Relaxed structures: Pnma LaYO3(001) on F-43m ScNiSb(110)

1 cell of LaYO3(001) on 2 of ScNiSb(110), with [100] along [001]; the film is strained by +1.1% and −0.1% in the plane and −0.4% along its normal. The learned potential PET-MAD placed the film on the substrate, for up to three pairs of terminations. DFT then relaxed up to 6 Å on each side of the interface, with the rest of the substrate held and the rest of the film rigid, and the same atoms of each slab alone.

The strained slab of Pnma LaYO3(001) alone (14 La, 42 O and 14 Y atoms), relaxed in r2SCAN+rVV10:
70
Lattice="0 6.0657 0 -8.5783 0 0 0 0 33.6" pbc="T T F"
O -4.097 5.65 7.275
O -0.217 5.654 7.268
O -6.445 1.296 7.703
La -6.447 4.989 7.86
La -2.155 4.65 7.974
Y -8.569 1.614 8.123
Y -4.321 1.611 8.129
O -2.157 2.205 8.381
O -7.954 3.588 9.154
O -4.949 3.582 9.158
O -8.271 0.8 10.055
O -4.619 0.796 10.063
O -2.16 5.179 10.19
La -6.445 2.143 10.818
Y -4.315 4.824 10.943
Y -0.001 4.83 10.941
La -2.152 1.483 11.098
O -6.45 4.507 11.681
O -3.658 3.032 12.113
O -0.655 3.05 12.121
O -0.654 0.001 12.717
O -3.702 6.018 12.755
O -6.444 1.446 13.114
La -2.161 4.546 13.768
Y -4.299 1.81 13.879
Y -0.012 1.811 13.875
La -6.441 5.143 13.987
O -2.159 2.175 14.638
O -7.962 3.63 15.03
O -4.911 3.663 15.006
O -7.952 0.592 15.641
O -4.903 0.633 15.675
O -2.159 5.207 16.038
La -6.44 2.11 16.69
Y -4.302 4.845 16.8
Y -0.013 4.844 16.801
La -2.161 1.513 16.909
O -6.445 4.479 17.563
O -3.698 2.988 17.926
O -0.645 3.028 17.953
O -0.654 0.001 18.564
O -3.702 6.018 18.602
O -6.444 1.446 18.961
La -2.161 4.546 19.615
Y -4.299 1.81 19.726
Y -0.012 1.811 19.722
La -6.441 5.143 19.834
O -2.159 2.175 20.486
O -7.962 3.63 20.877
O -4.911 3.663 20.853
O -7.952 0.592 21.489
O -4.903 0.633 21.522
O -2.154 5.194 21.91
La -6.451 2.175 22.482
Y -4.282 4.877 22.676
Y -0.03 4.871 22.679
La -2.165 1.488 22.8
O -6.443 4.532 23.415
O -4.028 2.818 23.527
O -0.28 2.803 23.517
O -3.639 0.04 24.457
O -0.678 0.038 24.451
O -6.447 1.386 25.348
Y -4.289 2.03 25.48
Y -0.029 2.03 25.478
La -6.447 5.049 25.648
La -2.163 4.735 25.798
O -2.158 2.364 25.851
O -8.407 4.059 26.334
O -4.486 4.06 26.342
